Relaxed structures: R3m Ga3PO7(11-20) on Pn-3m SiC2N4(100)

3 cells of Ga3PO7(11-20) on 2 of SiC2N4(100), with [0001] along [010]; the film is strained by −1.4% and −2.8% in the plane and +2.2% along its normal. The learned potential PET-MAD placed the film on the substrate, for up to three pairs of terminations. DFT then relaxed up to 6 Å on each side of the interface, with the rest of the substrate held and the rest of the film rigid, and the same atoms of each slab alone.

The interface (24 C, 45 Ga, 48 N, 105 O, 15 P and 12 Si atoms), relaxed in r2SCAN+rVV10:
249
Lattice="6.6394 0 0 0 13.2788 0 0 0 53.76" pbc="T T F"
N 6.25 0.354 7.268
N 6.25 6.994 7.268
C 5.962 1.147 8.079
C 5.962 7.787 8.079
N 5.722 2.094 8.948
N 5.722 8.734 8.948
Si 4.474 2.384 9.899
Si 4.474 9.023 9.899
N 3.151 1.415 10.13
N 3.151 8.054 10.13
C 2.099 1.264 10.722
C 2.099 7.904 10.722
N 4.364 3.817 10.757
N 4.364 10.457 10.757
C 5.108 4.778 10.902
C 5.108 11.418 10.902
N 5.747 5.762 11.087
N 5.747 12.401 11.087
N 1.057 1.089 11.277
N 1.057 7.728 11.277
Si 0.055 0.045 12.158
Si 0.055 6.684 12.158
N 5.674 0.966 13.087
N 0.966 5.674 13.087
N 5.674 7.605 13.087
N 0.966 12.313 13.087
C 4.98 1.66 13.781
C 1.66 4.98 13.781
C 4.98 8.299 13.781
C 1.66 11.619 13.781
N 4.286 2.354 14.475
N 2.354 4.286 14.475
N 4.286 8.993 14.475
N 2.354 10.925 14.475
Si 3.32 3.32 15.441
Si 3.32 9.959 15.441
N 2.354 2.354 16.407
N 4.286 4.286 16.407
N 2.354 8.993 16.407
N 4.286 10.925 16.407
C 1.66 1.66 17.101
C 4.98 4.98 17.101
C 1.66 8.299 17.101
C 4.98 11.619 17.101
N 0.966 0.966 17.795
N 5.674 5.674 17.795
N 0.966 7.605 17.795
N 5.674 12.313 17.795
Si 0 0 18.761
Si 0 6.639 18.761
N 5.674 0.966 19.727
N 0.966 5.674 19.727
N 5.674 7.605 19.727
N 0.966 12.313 19.727
C 4.98 1.66 20.421
C 1.66 4.98 20.421
C 4.98 8.299 20.421
C 1.66 11.619 20.421
N 4.286 2.354 21.115
N 2.354 4.286 21.115
N 4.286 8.993 21.115
N 2.354 10.925 21.115
Si 3.405 3.402 22.087
Si 3.182 9.825 22.063
N 2.023 8.79 22.735
N 4.484 4.435 22.879
N 2.525 2.512 23.217
N 4.06 10.619 23.265
C 5.088 11.242 23.401
C 1.189 8.348 23.471
N 6.113 11.867 23.527
C 1.844 1.593 23.6
C 5.116 4.957 23.759
N 1.133 0.717 24.015
N 0.309 7.901 24.196
N 1.795 5.613 24.451
N 5.707 5.495 24.669
Si 0.471 12.607 24.684
Si 0.417 6.415 25.025
N 1.726 11.541 25.114
C 2.569 4.986 25.159
C 1.904 10.429 25.543
N 3.406 4.389 25.779
N 2.178 9.296 25.907
O 6.194 12.898 25.974
O 0.642 6.703 26.685
O 2.704 1.741 27.103
Ga 1.365 8.383 27.223
Ga 3.112 3.462 27.28
O 6.384 2.102 27.491
O 4.517 6.579 27.518
Ga 6.237 0.276 27.596
O 2.476 11.075 27.968
O 6.302 4.465 28.186
Ga 0.96 5.719 28.431
O 6.512 11.478 28.463
P 5.963 3.055 28.606
O 2.265 7.321 28.55
P 3.896 7.307 28.621
O 4.118 8.849 28.616
Ga 3.044 1.009 28.677
O 4.403 3.062 28.711
O 2.353 4.511 28.667
O 0.354 8.911 28.727
O 1.375 13.243 28.693
O 4.753 0.187 28.794
P 1.431 11.658 28.81
Ga 5.495 9.939 28.988
O 6.461 2.601 29.968
O 4.071 6.76 30.048
O 0.286 6.425 30.1
O 2.537 2.006 30.213
Ga 3.162 3.804 30.218
Ga 1.007 8.111 30.299
O 4.649 10.939 30.284
O 1.566 11.224 30.282
Ga 5.326 12.666 30.361
Ga 0.958 1.691 31.141
Ga 5.378 6.038 31.132
Ga 3.069 10.49 31.146
O 4.663 4.317 31.181
O 2.477 8.726 31.165
O 0.166 13.26 31.23
O 6.286 8.847 31.417
O 3.982 13.227 31.449
O 1.873 4.389 31.465
O 2.091 0.719 32.712
P 3.66 0.708 32.715
O 4.035 2.168 32.721
O 0.21 2.385 32.712
Ga 5.345 3.459 32.714
P 1.447 5.135 32.715
O 6.518 5.145 32.712
O 1.822 6.595 32.721
O 4.637 6.811 32.712
Ga 3.132 7.885 32.714
O 4.304 9.572 32.712
P 5.873 9.561 32.715
O 6.248 11.021 32.721
O 2.424 11.238 32.712
Ga 0.919 12.312 32.714
O 1.839 4.398 33.977
O 6.265 8.824 33.977
O 4.052 13.25 33.977
Ga 0.948 1.627 34.273
O 4.69 4.312 34.262
Ga 5.374 6.053 34.273
O 2.477 8.738 34.262
Ga 3.161 10.48 34.273
O 0.264 13.165 34.262
O 2.476 2.095 35.196
Ga 3.161 3.837 35.182
O 0.263 6.521 35.196
Ga 0.948 8.264 35.182
O 4.69 10.947 35.196
Ga 5.374 12.69 35.182
O 6.268 2.193 35.48
O 4.055 6.619 35.48
O 1.842 11.045 35.48
O 4.637 0.172 36.743
Ga 3.132 1.246 36.745
O 4.304 2.932 36.743
P 5.873 2.921 36.746
O 2.424 4.598 36.743
Ga 0.919 5.672 36.745
P 3.66 7.348 36.746
O 2.091 7.358 36.743
O 0.21 9.024 36.743
Ga 5.345 10.098 36.745
P 1.447 11.774 36.746
O 6.518 11.785 36.743
O 6.248 4.381 36.752
O 4.035 8.808 36.752
O 1.822 13.234 36.752
O 6.265 2.185 38.008
O 4.052 6.611 38.008
O 1.839 11.037 38.008
O 2.477 2.099 38.293
Ga 3.161 3.84 38.304
O 0.264 6.525 38.293
Ga 0.948 8.267 38.304
O 4.69 10.951 38.293
Ga 5.374 12.693 38.304
Ga 0.948 1.624 39.212
O 4.69 4.308 39.227
Ga 5.374 6.05 39.212
O 2.476 8.734 39.227
Ga 3.161 10.477 39.212
O 0.263 13.16 39.227
O 1.842 4.406 39.511
O 6.268 8.832 39.511
O 4.055 13.258 39.511
O 2.091 0.719 40.774
P 3.66 0.708 40.777
O 4.035 2.168 40.783
O 0.21 2.385 40.773
Ga 5.345 3.459 40.776
P 1.447 5.135 40.777
O 6.518 5.145 40.774
O 1.822 6.595 40.783
O 4.637 6.811 40.773
Ga 3.132 7.885 40.776
O 4.304 9.572 40.774
P 5.873 9.561 40.777
O 6.248 11.021 40.783
O 2.424 11.238 40.773
Ga 0.919 12.312 40.776
O 1.844 4.318 41.979
O 6.27 8.744 41.979
O 4.057 13.171 41.979
O 4.678 4.351 42.296
O 2.465 8.777 42.296
O 0.252 13.204 42.296
Ga 0.969 1.663 42.363
Ga 5.396 6.089 42.363
Ga 3.182 10.515 42.363
Ga 3.153 3.785 43.172
Ga 0.94 8.212 43.172
Ga 5.366 12.638 43.172
O 2.534 2.014 43.361
O 0.321 6.44 43.361
O 4.748 10.867 43.361
O 6.56 2.388 43.724
O 4.347 6.814 43.724
O 2.134 11.241 43.724
O 4.555 0.334 44.548
O 2.342 4.76 44.548
O 0.129 9.186 44.548
O 4.576 3.269 44.785
O 2.363 7.695 44.785
O 0.149 12.121 44.785
Ga 3.009 1.299 45.075
P 6.051 2.809 45.095
Ga 0.796 5.725 45.075
P 3.838 7.235 45.095
Ga 5.222 10.152 45.075
P 1.625 11.661 45.095
O 0.042 4.077 45.686
O 4.469 8.503 45.686
O 2.256 12.93 45.686
Ga 3.374 4.19 45.96
Ga 1.161 8.616 45.96
Ga 5.587 13.043 45.96
O 6.13 1.651 46.137
O 3.917 6.077 46.137
O 1.704 10.504 46.137
O 2.806 2.522 46.449
O 0.593 6.948 46.449
O 5.02 11.374 46.449

The strained slab of R3m Ga3PO7(11-20) alone (45 Ga, 105 O and 15 P atoms), relaxed in r2SCAN+rVV10:
165
Lattice="6.6394 0 0 0 13.2788 0 0 0 33.6" pbc="T T F"
O 2.798 2.543 7.111
O 0.585 6.969 7.111
O 5.011 11.396 7.111
O 6.125 1.666 7.41
O 3.911 6.092 7.409
O 1.698 10.518 7.409
Ga 3.372 4.212 7.592
Ga 1.159 8.638 7.592
Ga 5.585 13.065 7.592
O 0.043 4.093 7.859
O 4.469 8.518 7.86
O 2.256 12.945 7.86
P 6.049 2.826 8.45
P 3.836 7.252 8.45
P 1.623 11.678 8.45
Ga 3.001 1.311 8.472
Ga 0.788 5.737 8.472
Ga 5.214 10.163 8.472
O 4.579 3.3 8.764
O 2.365 7.725 8.763
O 0.152 12.152 8.764
O 4.55 0.356 9.002
O 2.337 4.782 9.001
O 0.124 9.208 9.001
O 6.558 2.405 9.819
O 4.345 6.831 9.819
O 2.131 11.258 9.82
O 2.53 2.025 10.189
O 0.317 6.451 10.189
O 4.743 10.878 10.19
Ga 3.146 3.797 10.373
Ga 0.933 8.224 10.373
Ga 5.359 12.65 10.373
Ga 0.964 1.673 11.183
O 4.671 4.36 11.245
Ga 5.391 6.099 11.183
O 2.458 8.786 11.245
Ga 3.177 10.525 11.182
O 0.245 13.212 11.245
O 1.84 4.341 11.564
O 6.267 8.767 11.564
O 4.053 13.193 11.564
O 2.083 0.733 12.768
P 3.652 0.722 12.771
O 4.026 2.182 12.777
O 0.202 2.399 12.768
Ga 5.336 3.473 12.77
P 1.438 5.148 12.771
O 6.509 5.159 12.768
O 1.813 6.608 12.777
O 4.628 6.825 12.768
Ga 3.123 7.899 12.77
O 4.296 9.585 12.768
P 5.865 9.575 12.771
O 6.239 11.035 12.777
O 2.415 11.251 12.768
Ga 0.91 12.325 12.77
O 1.83 4.411 14.033
O 6.256 8.838 14.033
O 4.043 13.264 14.033
Ga 0.939 1.641 14.329
O 4.682 4.326 14.318
Ga 5.365 6.067 14.329
O 2.469 8.752 14.318
Ga 3.152 10.493 14.329
O 0.255 13.178 14.318
Ga 3.153 3.851 15.238
Ga 0.94 8.277 15.238
Ga 5.366 12.704 15.238
O 2.468 2.108 15.252
O 0.255 6.535 15.252
O 4.681 10.961 15.252
O 6.259 2.206 15.536
O 4.046 6.633 15.536
O 1.833 11.059 15.536
O 4.628 0.186 16.799
Ga 3.123 1.26 16.801
O 4.296 2.946 16.799
P 5.865 2.935 16.802
O 6.239 4.395 16.808
O 2.415 4.612 16.799
Ga 0.91 5.686 16.801
O 2.083 7.372 16.799
P 3.652 7.362 16.802
O 4.026 8.821 16.808
O 0.202 9.038 16.799
Ga 5.336 10.112 16.801
P 1.438 11.788 16.802
O 6.509 11.798 16.799
O 1.813 13.248 16.808
O 6.256 2.198 18.064
O 4.043 6.625 18.064
O 1.83 11.051 18.064
O 2.469 2.112 18.349
O 0.255 6.539 18.349
O 4.682 10.965 18.349
Ga 3.152 3.854 18.36
Ga 0.939 8.28 18.36
Ga 5.365 12.707 18.36
Ga 0.94 1.638 19.268
O 4.681 4.322 19.283
Ga 5.366 6.064 19.268
O 2.468 8.748 19.283
Ga 3.153 10.49 19.268
O 0.255 13.174 19.283
O 1.833 4.42 19.567
O 6.259 8.846 19.567
O 4.046 13.272 19.567
O 2.083 0.733 20.83
P 3.652 0.722 20.833
O 4.026 2.182 20.839
O 0.202 2.399 20.83
Ga 5.336 3.473 20.831
P 1.438 5.148 20.833
O 6.509 5.159 20.83
O 1.813 6.608 20.839
O 4.628 6.825 20.83
Ga 3.123 7.899 20.831
O 4.296 9.585 20.83
P 5.865 9.575 20.833
O 6.239 11.035 20.839
O 2.415 11.251 20.83
Ga 0.91 12.325 20.831
O 1.835 4.332 22.035
O 6.261 8.758 22.035
O 4.048 13.184 22.035
Ga 0.961 1.677 22.419
O 4.67 4.365 22.352
Ga 5.387 6.103 22.419
O 2.456 8.791 22.352
Ga 3.174 10.529 22.419
O 0.243 13.217 22.352
Ga 3.145 3.799 23.228
Ga 0.931 8.225 23.228
Ga 5.358 12.652 23.228
O 2.526 2.028 23.417
O 0.313 6.454 23.417
O 4.739 10.88 23.417
O 6.552 2.402 23.78
O 4.338 6.828 23.78
O 2.125 11.254 23.78
O 4.547 0.347 24.604
O 2.333 4.774 24.604
O 0.12 9.2 24.604
O 4.567 3.283 24.841
O 2.354 7.709 24.841
O 0.141 12.135 24.841
Ga 3 1.313 25.131
Ga 0.787 5.739 25.131
Ga 5.213 10.165 25.131
P 6.043 2.822 25.151
P 3.83 7.249 25.151
P 1.617 11.675 25.151
O 0.034 4.091 25.742
O 4.46 8.517 25.742
O 2.247 12.943 25.742
Ga 3.365 4.204 26.016
Ga 1.152 8.63 26.016
Ga 5.578 13.056 26.016
O 6.122 1.665 26.193
O 3.908 6.091 26.193
O 1.695 10.517 26.193
O 2.798 2.536 26.506
O 0.585 6.962 26.506
O 5.011 11.388 26.506

The interface (24 C, 45 Ga, 48 N, 105 O, 15 P and 12 Si atoms), relaxed in r2SCAN+rVV10:
249
Lattice="6.6394 0 0 0 13.2788 0 0 0 53.76" pbc="T T F"
N 6.25 0.354 7.038
N 6.25 6.994 7.038
C 5.962 1.147 7.849
C 5.962 7.787 7.849
N 5.722 2.094 8.718
N 5.722 8.734 8.718
Si 4.474 2.384 9.668
Si 4.474 9.023 9.668
N 3.151 1.415 9.899
N 3.151 8.054 9.899
C 2.099 1.264 10.491
N 4.364 3.817 10.527
C 2.099 7.904 10.491
N 4.364 10.457 10.527
C 5.108 4.778 10.672
C 5.108 11.418 10.672
N 5.747 5.762 10.856
N 5.747 12.401 10.856
N 1.057 1.089 11.047
N 1.057 7.728 11.047
Si 0.055 0.045 11.928
Si 0.055 6.684 11.928
N 5.674 0.966 12.857
N 0.966 5.674 12.857
N 5.674 7.605 12.857
N 0.966 12.313 12.857
C 4.98 1.66 13.551
C 1.66 4.98 13.551
C 4.98 8.299 13.551
C 1.66 11.619 13.551
N 4.286 2.354 14.245
N 2.354 4.286 14.245
N 4.286 8.993 14.245
N 2.354 10.925 14.245
Si 3.32 3.32 15.211
Si 3.32 9.959 15.211
N 2.354 2.354 16.177
N 4.286 4.286 16.177
N 2.354 8.993 16.177
N 4.286 10.925 16.177
C 1.66 1.66 16.871
C 4.98 4.98 16.871
C 1.66 8.299 16.871
C 4.98 11.619 16.871
N 0.966 0.966 17.565
N 5.674 5.674 17.565
N 0.966 7.605 17.565
N 5.674 12.313 17.565
Si 0 0 18.53
Si 0 6.639 18.53
N 5.674 0.966 19.496
N 0.966 5.674 19.496
N 5.674 7.605 19.496
N 0.966 12.313 19.496
C 4.98 1.66 20.19
C 1.66 4.98 20.19
C 4.98 8.299 20.19
C 1.66 11.619 20.19
N 4.286 2.354 20.884
N 2.354 4.286 20.884
N 4.286 8.993 20.884
N 2.354 10.925 20.884
Si 3.078 3.07 21.787
Si 3.279 9.923 21.842
N 1.921 1.961 22.25
N 2.226 8.873 22.683
C 1.046 1.651 23.028
N 4.193 10.739 22.956
N 3.834 3.79 23.143
C 1.348 8.221 23.13
C 4.453 4.724 23.54
N 0.389 7.583 23.565
C 4.581 11.698 23.573
N 0.133 1.341 23.753
N 5.054 5.717 23.947
Si 0.029 6.047 24
N 1.054 12.031 24.005
N 1.196 4.943 24.192
N 4.962 12.638 24.226
Si 6.55 13.155 24.614
C 1.75 11.477 24.862
C 1.451 4.003 24.989
N 2.437 10.896 25.64
N 1.756 3.13 25.728
O 0.067 0.007 26.201
O 5.086 10.606 27.136
Ga 3.245 10.556 27.218
O 2.774 5.402 27.26
Ga 5.819 12.364 27.437
Ga 1.872 3.916 27.509
O 4.306 0.144 27.719
O 0.06 4.384 27.722
O 2.628 8.976 27.828
O 0.188 8.709 28.441
O 1.945 0.16 28.794
O 2.319 2.783 28.928
O 4.476 4.105 28.929
Ga 3.346 6 28.855
O 4.901 6.863 28.947
P 1.635 8.574 28.935
Ga 5.605 9.995 28.859
O 3.335 11.467 28.878
O 6.611 11.569 28.936
P 3.418 13.02 28.908
O 6.168 2.34 29.043
P 5.981 3.883 28.972
O 1.908 7.153 29.307
Ga 1.115 1.657 29.681
O 3.967 0.276 30.216
O 1.737 9.501 30.173
O 6.503 4.513 30.26
O 4.712 9.367 30.343
Ga 3.343 3.431 30.38
O 2.623 5.087 30.487
Ga 5.359 7.547 30.497
Ga 0.917 11.999 30.487
O 0.232 0.435 30.689
Ga 5.271 0.965 31.375
O 4.635 2.703 31.445
Ga 1.027 5.44 31.358
O 0.244 7.152 31.423
Ga 3.167 9.854 31.359
O 2.457 11.607 31.416
O 1.855 2.538 31.574
O 4.052 7.141 31.73
O 6.245 11.433 31.652
O 4.638 0.234 32.943
P 1.449 1.91 32.946
O 6.519 1.9 32.943
Ga 5.347 3.586 32.945
O 0.212 4.66 32.943
O 2.093 6.326 32.943
P 3.662 6.337 32.946
Ga 0.92 8.012 32.945
O 2.425 9.086 32.943
O 4.306 10.752 32.943
P 5.875 10.763 32.946
Ga 3.133 12.438 32.945
O 1.823 0.45 32.952
O 4.036 4.877 32.952
O 6.25 9.303 32.952
O 1.84 2.647 34.208
O 4.054 7.073 34.208
O 6.267 11.5 34.208
Ga 5.376 0.992 34.504
O 4.692 2.733 34.493
Ga 0.95 5.418 34.504
O 0.266 7.159 34.493
Ga 3.163 9.844 34.504
O 2.479 11.585 34.493
O 0.265 0.524 35.427
Ga 3.163 3.208 35.413
O 2.478 4.95 35.427
Ga 5.376 7.634 35.413
O 4.691 9.376 35.427
Ga 0.95 12.06 35.413
O 4.057 0.426 35.711
O 6.27 4.852 35.711
O 1.843 9.278 35.711
Ga 0.92 1.373 36.976
O 2.425 2.447 36.974
O 6.25 2.663 36.983
O 4.306 4.113 36.974
P 5.875 4.123 36.977
Ga 3.133 5.799 36.976
O 4.638 6.873 36.974
O 1.823 7.09 36.983
P 1.449 8.55 36.977
O 6.519 8.539 36.974
Ga 5.347 10.225 36.976
O 0.212 11.299 36.974
O 4.036 11.516 36.983
O 2.093 12.965 36.974
P 3.662 12.976 36.977
O 4.054 0.434 38.239
O 6.267 4.86 38.239
O 1.84 9.287 38.239
O 0.266 0.52 38.524
Ga 3.163 3.205 38.535
O 2.479 4.946 38.524
Ga 5.376 7.631 38.535
O 4.692 9.372 38.524
Ga 0.95 12.057 38.535
Ga 5.376 0.995 39.444
Ga 0.95 5.421 39.444
Ga 3.163 9.847 39.444
O 4.691 2.737 39.458
O 0.265 7.163 39.458
O 2.478 11.589 39.458
O 1.843 2.639 39.742
O 4.057 7.065 39.742
O 6.27 11.492 39.742
O 4.638 0.234 41.005
O 1.823 0.45 41.014
P 1.449 1.91 41.008
O 6.519 1.9 41.005
Ga 5.347 3.586 41.007
O 0.212 4.66 41.005
O 4.036 4.877 41.014
O 2.093 6.326 41.005
P 3.662 6.337 41.008
Ga 0.92 8.012 41.007
O 2.425 9.086 41.005
O 6.25 9.303 41.014
O 4.306 10.752 41.005
P 5.875 10.763 41.008
Ga 3.133 12.438 41.007
O 1.877 2.69 42.224
O 4.09 7.116 42.224
O 6.303 11.543 42.224
Ga 5.418 0.978 42.563
O 4.662 2.692 42.554
Ga 0.992 5.404 42.563
O 0.235 7.118 42.554
Ga 3.205 9.831 42.563
O 2.448 11.544 42.554
O 0.365 0.672 43.449
O 2.578 5.098 43.449
O 4.792 9.524 43.449
Ga 3.136 3.3 43.477
Ga 5.35 7.726 43.477
Ga 0.923 12.153 43.477
O 0.069 4.392 43.92
O 2.282 8.818 43.92
O 4.495 13.244 43.92
O 4.405 4.23 44.834
O 6.618 8.656 44.834
O 2.192 13.082 44.834
Ga 1.206 1.412 45.011
O 2.373 2.717 45.008
P 5.845 3.87 45.035
Ga 3.42 5.838 45.011
O 4.586 7.143 45.008
P 1.419 8.296 45.035
Ga 5.633 10.265 45.011
O 0.16 11.57 45.008
P 3.632 12.722 45.035
O 5.878 2.334 45.159
O 1.451 6.761 45.159
O 3.664 11.187 45.159
O 4.101 0.051 46.408
Ga 5.676 0.826 46.382
O 6.315 4.477 46.408
Ga 1.25 5.253 46.382
O 1.888 8.903 46.408
Ga 3.463 9.679 46.382
O 0.694 0.905 46.765
O 2.908 5.331 46.765
O 5.121 9.757 46.765

The strained slab of R3m Ga3PO7(11-20) alone (45 Ga, 105 O and 15 P atoms), relaxed in r2SCAN+rVV10:
165
Lattice="6.6394 0 0 0 13.2788 0 0 0 33.6" pbc="T T F"
O 1.13 11.676 6.669
O 4.652 10.56 7.233
Ga 2.63 10.927 7.416
Ga 6.11 11.877 7.401
O 2.659 5.472 7.5
O 6.472 4.233 7.834
O 4.774 13.24 7.801
O 2.265 9.217 7.948
Ga 1.628 4.202 8.007
O 2.346 0.512 8.417
O 6.569 8.659 8.806
Ga 5.19 9.934 8.934
P 3.668 13.141 8.883
Ga 3.274 6.059 9.119
P 1.428 8.691 9.125
O 3.234 11.643 9.062
O 6.077 2.227 9.234
O 2.091 2.913 9.207
P 5.837 3.757 9.173
O 4.343 3.989 9.17
O 4.875 6.774 9.163
O 6.412 11.364 9.166
Ga 1.099 1.437 9.513
O 1.913 7.324 9.499
O 4.062 0.405 10.249
O 6.47 4.479 10.357
O 1.584 9.629 10.374
O 4.527 9.308 10.518
Ga 0.877 11.721 10.632
O 0.368 0.298 10.713
Ga 3.221 3.378 10.678
O 2.538 5.098 10.665
Ga 5.34 7.557 10.67
Ga 5.367 0.914 11.526
O 4.638 2.662 11.632
Ga 0.941 5.393 11.554
O 0.217 7.128 11.6
Ga 3.093 9.84 11.573
O 2.453 11.596 11.601
O 1.849 2.568 11.831
O 4.045 7.092 11.917
O 6.2 11.445 11.864
O 4.611 0.2 13.131
O 1.795 0.417 13.14
P 1.421 1.877 13.134
O 6.491 1.866 13.131
Ga 5.319 3.552 13.133
O 0.184 4.626 13.131
O 4.008 4.843 13.14
O 2.065 6.292 13.131
P 3.634 6.303 13.134
Ga 0.892 7.979 13.133
O 2.397 9.053 13.131
O 6.222 9.269 13.14
O 4.278 10.719 13.131
P 5.847 10.729 13.134
Ga 3.105 12.405 13.133
O 1.812 2.614 14.396
O 4.026 7.04 14.396
O 6.239 11.466 14.396
Ga 5.348 0.958 14.692
O 4.664 2.699 14.681
Ga 0.922 5.384 14.692
O 0.238 7.126 14.681
Ga 3.135 9.81 14.692
O 2.451 11.552 14.681
O 0.237 0.49 15.615
Ga 3.135 3.174 15.601
O 2.45 4.917 15.615
Ga 5.348 7.6 15.601
O 4.663 9.343 15.615
Ga 0.922 12.027 15.601
O 4.029 0.392 15.899
O 6.242 4.819 15.899
O 1.815 9.245 15.899
Ga 0.892 1.339 17.163
O 2.397 2.413 17.162
O 6.222 2.63 17.171
O 4.278 4.079 17.162
P 5.847 4.09 17.165
Ga 3.105 5.766 17.163
O 4.611 6.84 17.162
O 1.795 7.056 17.171
P 1.421 8.516 17.165
O 6.491 8.505 17.162
Ga 5.319 10.192 17.163
O 0.184 11.266 17.162
O 4.008 11.482 17.171
O 2.065 12.932 17.162
P 3.634 12.942 17.165
O 4.026 0.401 18.427
O 6.239 4.827 18.427
O 1.812 9.253 18.427
O 0.238 0.486 18.712
Ga 3.135 3.171 18.723
O 2.451 4.912 18.712
Ga 5.348 7.597 18.723
O 4.664 9.339 18.712
Ga 0.922 12.024 18.723
Ga 5.348 0.961 19.631
O 4.663 2.704 19.646
Ga 0.922 5.387 19.631
O 0.237 7.13 19.646
Ga 3.135 9.813 19.631
O 2.45 11.556 19.646
O 1.815 2.606 19.93
O 4.029 7.032 19.93
O 6.242 11.458 19.93
O 4.611 0.2 21.192
O 1.795 0.417 21.202
P 1.421 1.877 21.196
O 6.491 1.866 21.193
Ga 5.319 3.552 21.195
O 0.184 4.626 21.192
O 4.008 4.843 21.202
O 2.065 6.292 21.193
P 3.634 6.303 21.196
Ga 0.892 7.979 21.195
O 2.397 9.053 21.192
O 6.222 9.269 21.202
O 4.278 10.719 21.193
P 5.847 10.729 21.196
Ga 3.105 12.405 21.195
O 1.849 2.657 22.412
O 4.062 7.083 22.412
O 6.275 11.509 22.412
O 4.634 2.658 22.742
O 0.207 7.085 22.742
O 2.42 11.511 22.742
Ga 5.39 0.945 22.75
Ga 0.964 5.371 22.75
Ga 3.177 9.797 22.75
O 0.337 0.638 23.637
O 2.55 5.065 23.637
O 4.764 9.491 23.637
Ga 3.108 3.267 23.665
Ga 5.322 7.693 23.665
Ga 0.895 12.119 23.665
O 0.041 4.358 24.108
O 2.254 8.784 24.108
O 4.467 13.211 24.108
O 4.377 4.196 25.022
O 6.59 8.622 25.022
O 2.164 13.049 25.022
Ga 1.178 1.379 25.199
O 2.345 2.684 25.196
P 5.817 3.836 25.223
Ga 3.392 5.805 25.199
O 4.558 7.11 25.196
P 1.391 8.263 25.223
Ga 5.605 10.231 25.199
O 0.132 11.536 25.196
P 3.604 12.689 25.223
O 5.849 2.301 25.347
O 1.423 6.727 25.347
O 3.636 11.153 25.347
O 4.073 0.017 26.596
Ga 5.648 0.793 26.57
O 6.287 4.443 26.596
Ga 1.222 5.219 26.57
O 1.86 8.87 26.596
Ga 3.435 9.645 26.57
O 0.666 0.871 26.953
O 2.88 5.297 26.953
O 5.093 9.724 26.953
